Relaxed surfaces of CuGaS2 (I-42d)

Miller indices refer to the conventional cell with roughly a = 5.3 Å, c = 10.4 Å. A slab's termination, or an adsorbate's site, needn't be the most stable one. Unless it was free, the lattice is the bulk crystal's, which may come from another functional.

A (110) slab (6 Cu, 6 Ga and 12 S atoms), relaxed in r2SCAN+rVV10:
24
Lattice="6.4082 0 0 -2.0461 6.0728 0 0 0 23.5089" pbc="T T F"
S 3.291 2.301 6.694
S -1.001 5.343 7.046
Ga 2.963 0.337 7.545
Cu 5.107 3.168 7.569
Cu 2.374 2.847 8.703
S 2.228 5.198 8.921
Ga 4.353 6.024 8.934
S 0.135 2.24 8.989
S 3.305 2.251 10.758
S -0.98 5.292 10.837
Cu 1.177 6.031 10.777
Ga -0.944 3.007 10.859
Ga 2.26 3.007 12.65
S 2.224 5.292 12.672
Cu -2.027 6.031 12.732
S 0.1 2.251 12.751
S 3.339 2.24 14.52
S -0.976 5.198 14.587
Ga 1.149 6.024 14.575
Cu -0.831 2.847 14.806
Cu 1.903 3.168 15.94
Ga 6.168 0.337 15.964
S 2.203 5.343 16.463
S 0.087 2.301 16.815

A (101) slab (6 Cu, 6 Ga and 12 S atoms), relaxed in r2SCAN+rVV10 with the first 8 atoms held:
24
Lattice="5.2871 0 0 -2.6436 5.8376 0 0 0 27.6784" pbc="T T F"
Cu 2.644 3.443 11.784
S 1.306 1.685 12.373
Cu 0 5.763 12.962
S -1.322 3.998 13.566
Ga 0 2.246 14.141
S 3.981 0.487 14.73
Ga 2.644 4.566 15.319
S 1.322 2.815 15.894
S 0.985 3.971 7.34
Cu 2.561 5.28 7.845
Cu 2.344 2.692 8.546
S 1.393 0.615 8.838
Ga 0.09 4.608 9.305
S -1.306 2.899 10.012
Ga -0.016 1.101 10.602
S 1.302 5.188 11.186
Cu 2.641 1.043 16.517
S -1.332 5.118 17.103
Cu 0.079 3.421 17.734
S 4.045 1.616 18.216
Ga 2.656 5.619 18.943
Ga 2.287 2.014 19.521
S 1.263 3.97 19.606
S 1.325 0.413 20.638

A (102) slab (12 Cu, 12 Ga and 24 S atoms), relaxed in r2SCAN+rVV10:
48
Lattice="5.2871 0 0 0 14.8381 0 0 0 23.435" pbc="T T F"
S 1.28 11.104 6.703
S 1.382 14.792 6.841
S 1.256 7.397 6.874
S 1.317 3.647 7.044
Cu 2.315 5.585 7.548
Cu 2.275 9.288 7.484
Ga 2.269 12.823 7.527
Ga 2.334 1.782 7.665
Cu 0.273 11.083 8.743
Ga 0.129 7.444 8.765
Cu 0.151 14.76 8.795
Ga 0.035 3.793 8.936
S 4.037 9.304 8.881
S 4.035 12.925 8.928
S 4.115 1.792 8.982
S 4.006 5.599 8.962
Ga 2.718 9.205 10.738
S 1.416 14.767 10.729
Cu 2.711 1.824 10.788
S 1.369 3.665 10.797
Cu 2.664 5.555 10.806
S 1.331 7.404 10.767
S 1.377 11.095 10.764
Ga 2.756 12.904 10.84
Cu 0.021 7.341 12.629
S 4.013 9.231 12.638
Cu 0.067 11.072 12.647
Ga 0.112 14.83 12.595
S 4.02 1.801 12.671
Ga 0.074 3.691 12.697
S 3.975 5.492 12.668
S 4.059 12.967 12.706
S 1.363 7.297 14.473
Ga 2.679 9.103 14.499
S 1.471 11.104 14.453
S 1.391 14.809 14.507
S 1.394 3.592 14.554
Cu 2.794 12.974 14.64
Cu 2.917 1.813 14.692
Ga 2.772 5.452 14.67
Ga 4.978 11.114 15.77
Ga 4.912 0.073 15.908
Cu 4.959 7.311 15.887
Cu 4.919 3.608 15.951
S 3.961 9.249 16.391
S 3.899 5.499 16.561
S 4.025 12.942 16.594
S 3.923 1.792 16.732

A (110) slab (10 Cu, 10 Ga and 20 S atoms), relaxed in r2SCAN+rVV10 with the first 16 atoms held:
40
Lattice="6.4082 0 0 -2.0461 6.0728 0 0 0 30.986" pbc="T T F"
Cu 0 0 12.689
S 0.04 2.286 12.678
Ga 2.181 3.036 12.689
S 2.208 5.305 12.7
S 3.231 2.268 14.547
Ga 3.204 0 14.558
Cu -1.023 3.036 14.558
S -0.983 5.323 14.57
Ga 0 0 16.428
S 0.027 2.268 16.439
Cu 2.181 3.036 16.428
S 2.221 5.323 16.416
Cu 3.204 0 18.297
S 3.244 2.286 18.308
Ga -1.023 3.036 18.297
S -0.996 5.305 18.286
S 3.232 2.339 6.698
S -1.04 5.384 7.028
Ga 2.923 0.371 7.546
Cu 5.057 3.211 7.541
Cu 2.326 2.875 8.718
S 2.188 5.234 8.929
Ga 4.309 6.065 8.913
S 0.084 2.278 8.953
S 3.245 2.286 10.787
Ga -1.008 3.054 10.807
S -1.011 5.333 10.809
Cu 1.156 6.064 10.805
S 0.041 2.286 20.199
Ga 2.196 3.054 20.179
S 2.193 5.333 20.177
Cu 4.36 6.064 20.181
S 3.288 2.278 22.033
S -1.016 5.234 22.057
Ga 1.105 6.065 22.073
Cu -0.878 2.875 22.268
Ga 6.127 0.371 23.44
Cu 1.853 3.211 23.445
S 2.164 5.384 23.958
S 0.027 2.339 24.288
